Relaxed structures: R-3m LiRhO2(0001) on Pm-3m SrTiO3(110)

8 cells of LiRhO2(0001) on 3 of SrTiO3(110), with [10-10] along [1-10]; the film is strained by +5.0% and −3.5% in the plane and −0.5% along its normal. The learned potential PET-MAD placed the film on the substrate, for up to three pairs of terminations. DFT then relaxed up to 6 Å on each side of the interface, with the rest of the substrate held and the rest of the film rigid, and the same atoms of each slab alone.

The interface (32 Li, 127 O, 32 Rh, 21 Sr and 21 Ti atoms), relaxed in r2SCAN+rVV10:
233
Lattice="0 5.5182 0 -11.7059 0 0 0 0 51.2" pbc="T T F"
O -9.752 4.438 6.626
O -5.85 4.438 6.626
O -1.948 4.438 6.626
O -11.704 2.602 7.532
O -7.802 2.602 7.532
O -3.9 2.602 7.532
Sr -11.704 0.075 7.708
Sr -7.802 0.075 7.708
Sr -3.901 0.075 7.708
Ti -9.754 3.034 7.655
Ti -5.852 3.034 7.655
Ti -1.95 3.034 7.655
O -9.754 1.203 8.945
O -5.852 1.203 8.945
O -1.95 1.203 8.945
O -9.755 3.964 9.205
O -5.854 3.964 9.205
O -1.952 3.964 9.205
Ti -9.753 0.065 10.432
Ti -5.851 0.065 10.432
Ti -1.949 0.065 10.432
O -7.804 5.502 10.44
O -3.902 5.502 10.44
O 0 5.502 10.44
Sr -11.705 2.793 10.478
Sr -7.803 2.793 10.478
Sr -3.901 2.793 10.478
O -9.755 1.38 11.825
O -5.853 1.38 11.825
O -1.951 1.38 11.825
O -9.755 4.139 11.825
O -5.853 4.139 11.825
O -1.951 4.139 11.825
Sr -7.804 0 13.204
Sr -3.902 0 13.204
Sr 0 0 13.204
Ti -9.755 2.759 13.204
O -7.804 2.759 13.204
Ti -5.853 2.759 13.204
O -3.902 2.759 13.204
Ti -1.951 2.759 13.204
O 0 2.759 13.204
O -9.755 1.38 14.584
O -5.853 1.38 14.584
O -1.951 1.38 14.584
O -9.755 4.139 14.584
O -5.853 4.139 14.584
O -1.951 4.139 14.584
Ti -9.755 0 15.963
O -7.804 0 15.963
Ti -5.853 0 15.963
O -3.902 0 15.963
Ti -1.951 0 15.963
O 0 0 15.963
Sr -7.804 2.759 15.963
Sr -3.902 2.759 15.963
Sr 0 2.759 15.963
O -9.755 1.38 17.343
O -5.853 1.38 17.343
O -1.951 1.38 17.343
O -9.755 4.139 17.343
O -5.853 4.139 17.343
O -1.951 4.139 17.343
Sr -7.804 0 18.722
Sr -3.902 0 18.722
Sr 0 0 18.722
Ti -9.755 2.759 18.722
O -7.804 2.759 18.722
Ti -5.853 2.759 18.722
O -3.902 2.759 18.722
Ti -1.951 2.759 18.722
O 0 2.759 18.722
O -9.784 4.168 20.037
O -5.819 4.167 20.037
O -1.948 4.206 20.029
O -9.771 1.417 20.213
O -5.833 1.416 20.213
O -1.948 1.429 20.22
Sr -7.807 2.748 21.346
Sr -11.684 2.779 21.375
Sr -3.93 2.778 21.374
O -7.798 5.462 21.354
Ti -9.735 0.024 21.537
Ti -5.916 0.022 21.536
Ti -1.972 0.024 21.507
O -11.681 5.482 21.573
O -3.907 5.482 21.568
O -9.685 3.821 22.623
O -5.918 3.822 22.624
O -1.95 3.815 22.587
O -9.618 1.038 23.138
O -5.981 1.039 23.14
O -1.948 1.03 23.125
Ti -1.951 2.845 24.072
Ti -9.738 2.865 24.123
Ti -5.869 2.865 24.124
O -11.673 2.532 24.2
O -3.93 2.532 24.204
Sr -11.696 0.002 24.329
Sr -3.913 0.003 24.333
O -7.8 2.556 24.593
Sr -7.803 0.095 24.935
O -1.95 4.213 25.204
O -9.807 4.224 25.28
O -5.798 4.221 25.287
Li -7.773 3.175 26.548
Li -10.682 3.675 26.842
Li -4.874 3.667 26.831
Li -1.924 3.745 26.949
O -7.778 5.417 27.624
O -9.239 2.68 27.684
O -6.313 2.675 27.682
O -3.391 2.773 27.768
O -0.456 2.776 27.771
O -10.731 5.444 27.767
O -4.821 5.441 27.759
O -1.923 5.466 27.865
Rh -7.776 1.684 28.732
Rh -9.225 4.479 28.747
Rh -6.328 4.477 28.743
Rh -10.697 1.721 28.784
Rh -4.855 1.718 28.781
Rh -1.923 1.755 28.832
Rh -3.399 4.525 28.871
Rh -0.449 4.527 28.874
O -9.227 0.727 29.817
O -6.326 0.723 29.813
O -7.775 3.453 29.819
O -3.398 0.81 29.903
O -0.449 0.813 29.905
O -10.648 3.5 29.877
O -4.905 3.497 29.873
O -1.924 3.526 29.935
Li -9.232 2.74 31.107
Li -6.32 2.747 31.108
Li -3.39 2.662 31.11
Li -0.456 2.66 31.11
Li -1.924 5.428 31.139
Li -10.688 5.455 31.124
Li -7.776 5.506 31.119
Li -4.865 5.461 31.124
O -10.703 1.923 32.382
O -7.776 1.923 32.382
O -4.85 1.923 32.382
O -1.924 1.923 32.382
O -9.24 4.682 32.382
O -6.313 4.682 32.382
O -3.387 4.682 32.382
O -0.46 4.682 32.382
Rh -9.239 0.949 33.454
Rh -6.313 0.949 33.454
Rh -3.386 0.949 33.454
Rh -0.46 0.949 33.454
Rh -10.703 3.708 33.454
Rh -7.776 3.708 33.454
Rh -4.85 3.708 33.454
Rh -1.923 3.708 33.454
O -9.24 2.733 34.526
O -6.314 2.733 34.526
O -3.387 2.733 34.526
O -0.461 2.733 34.526
O -10.703 5.493 34.526
O -7.777 5.493 34.526
O -4.851 5.493 34.526
O -1.924 5.493 34.526
Li -10.703 1.868 35.77
Li -7.777 1.868 35.77
Li -4.85 1.868 35.77
Li -1.924 1.868 35.77
Li -9.24 4.628 35.77
Li -6.313 4.628 35.77
Li -3.387 4.628 35.77
Li -0.46 4.628 35.77
O -9.24 1.004 37.014
O -6.313 1.004 37.014
O -3.387 1.004 37.014
O -0.46 1.004 37.014
O -10.703 3.763 37.014
O -7.776 3.763 37.014
O -4.85 3.763 37.014
O -1.924 3.763 37.014
Rh -10.703 0.029 38.086
Rh -7.776 0.029 38.086
Rh -4.85 0.029 38.086
Rh -1.923 0.029 38.086
Rh -9.239 2.788 38.086
Rh -6.313 2.788 38.086
Rh -3.386 2.788 38.086
Rh -0.46 2.788 38.086
O -10.703 1.814 39.159
O -7.777 1.814 39.159
O -4.851 1.814 39.159
O -1.924 1.814 39.159
O -9.24 4.573 39.159
O -6.314 4.573 39.159
O -3.387 4.573 39.159
O -0.461 4.573 39.159
Li -9.238 0.993 40.375
Li -6.311 0.993 40.375
Li -3.385 0.993 40.375
Li -0.458 0.993 40.375
Li -10.703 3.771 40.397
Li -7.776 3.771 40.397
Li -4.85 3.771 40.397
Li -1.923 3.771 40.397
O -10.706 0.151 41.649
O -7.78 0.151 41.649
O -4.853 0.151 41.649
O -1.927 0.151 41.649
O -9.242 3.001 41.612
O -6.315 3.001 41.612
O -3.389 3.001 41.612
O -0.462 3.001 41.612
Rh -10.706 1.97 42.655
Rh -7.779 1.97 42.655
Rh -4.853 1.97 42.655
Rh -1.926 1.97 42.655
Rh -9.242 4.748 42.744
Rh -6.315 4.748 42.744
Rh -3.389 4.748 42.744
Rh -0.462 4.748 42.744
O -9.243 1.069 43.741
O -6.316 1.069 43.741
O -3.39 1.069 43.741
O -0.463 1.069 43.741
O -10.706 3.709 43.816
O -7.779 3.709 43.816
O -4.853 3.709 43.816
O -1.926 3.709 43.816
Li -9.241 2.786 44.581
Li -6.315 2.786 44.581
Li -3.388 2.786 44.581
Li -0.462 2.786 44.581

The strained slab of R-3m LiRhO2(0001) alone (32 Li, 64 O and 32 Rh atoms), relaxed in r2SCAN+rVV10:
128
Lattice="0 5.5182 0 -11.7059 0 0 0 0 30.72" pbc="T T F"
Li -10.702 3.702 6.515
Li -7.776 3.702 6.515
Li -4.849 3.702 6.515
Li -1.923 3.702 6.515
O -9.239 2.791 7.297
O -6.312 2.791 7.297
O -3.386 2.791 7.297
O -0.46 2.791 7.297
O -10.702 5.435 7.371
O -7.776 5.435 7.371
O -4.849 5.436 7.371
O -1.923 5.435 7.371
Rh -10.702 1.746 8.371
Rh -7.776 1.746 8.371
Rh -4.849 1.746 8.371
Rh -1.923 1.746 8.371
Rh -9.239 4.527 8.437
Rh -6.313 4.527 8.437
Rh -3.386 4.527 8.437
Rh -0.46 4.527 8.437
O -9.239 0.816 9.456
O -6.313 0.817 9.457
O -3.386 0.817 9.457
O -0.46 0.817 9.456
O -10.702 3.497 9.488
O -7.776 3.496 9.488
O -4.849 3.497 9.488
O -1.923 3.496 9.488
Li -10.701 0.02 10.74
Li -7.774 0.026 10.741
Li -4.848 0.021 10.74
Li -1.923 0.022 10.74
Li -3.386 2.75 10.707
Li -0.46 2.75 10.707
Li -9.24 2.753 10.707
Li -6.313 2.752 10.708
O -10.701 1.934 11.973
O -7.774 1.934 11.973
O -4.848 1.934 11.973
O -1.922 1.934 11.973
O -9.238 4.693 11.973
O -6.311 4.693 11.973
O -3.385 4.693 11.973
O -0.458 4.693 11.973
Rh -9.238 0.96 13.045
Rh -6.311 0.96 13.045
Rh -3.385 0.96 13.045
Rh -0.458 0.96 13.045
Rh -10.701 3.719 13.045
Rh -7.774 3.719 13.045
Rh -4.848 3.719 13.045
Rh -1.921 3.719 13.045
O -9.238 2.745 14.117
O -6.312 2.745 14.117
O -3.385 2.745 14.117
O -0.459 2.745 14.117
O -10.701 5.504 14.117
O -7.775 5.504 14.117
O -4.848 5.504 14.117
O -1.922 5.504 14.117
Li -10.701 1.88 15.36
Li -7.775 1.88 15.36
Li -4.848 1.88 15.36
Li -1.922 1.88 15.36
Li -9.238 4.639 15.36
Li -6.311 4.639 15.36
Li -3.385 4.639 15.36
Li -0.458 4.639 15.36
O -9.238 1.015 16.605
O -6.311 1.015 16.605
O -3.385 1.015 16.605
O -0.458 1.015 16.605
O -10.701 3.774 16.605
O -7.774 3.774 16.605
O -4.848 3.774 16.605
O -1.922 3.774 16.605
Rh -10.701 0.04 17.677
Rh -7.774 0.04 17.677
Rh -4.848 0.04 17.677
Rh -1.921 0.04 17.677
Rh -9.238 2.799 17.677
Rh -6.311 2.799 17.677
Rh -3.385 2.799 17.677
Rh -0.458 2.799 17.677
O -10.701 1.825 18.749
O -7.775 1.825 18.749
O -4.848 1.825 18.749
O -1.922 1.825 18.749
O -9.238 4.584 18.749
O -6.312 4.584 18.749
O -3.385 4.584 18.749
O -0.459 4.584 18.749
Li -9.236 1.004 19.966
Li -6.309 1.004 19.966
Li -3.383 1.004 19.966
Li -0.456 1.004 19.966
Li -10.701 3.782 19.988
Li -7.774 3.782 19.988
Li -4.848 3.782 19.988
Li -1.921 3.782 19.988
O -10.704 0.163 21.239
O -7.778 0.163 21.239
O -4.851 0.163 21.239
O -1.925 0.163 21.239
O -9.24 3.013 21.203
O -6.313 3.013 21.203
O -3.387 3.013 21.203
O -0.46 3.013 21.203
Rh -10.704 1.981 22.245
Rh -7.777 1.981 22.245
Rh -4.851 1.981 22.245
Rh -1.924 1.981 22.245
Rh -9.239 4.759 22.335
Rh -6.313 4.759 22.335
Rh -3.386 4.759 22.335
Rh -0.46 4.759 22.335
O -9.241 1.08 23.332
O -6.314 1.08 23.332
O -3.388 1.08 23.332
O -0.461 1.08 23.332
O -10.704 3.72 23.406
O -7.777 3.72 23.406
O -4.851 3.72 23.406
O -1.924 3.72 23.406
Li -9.239 2.797 24.172
Li -6.313 2.797 24.172
Li -3.386 2.797 24.172
Li -0.46 2.797 24.172
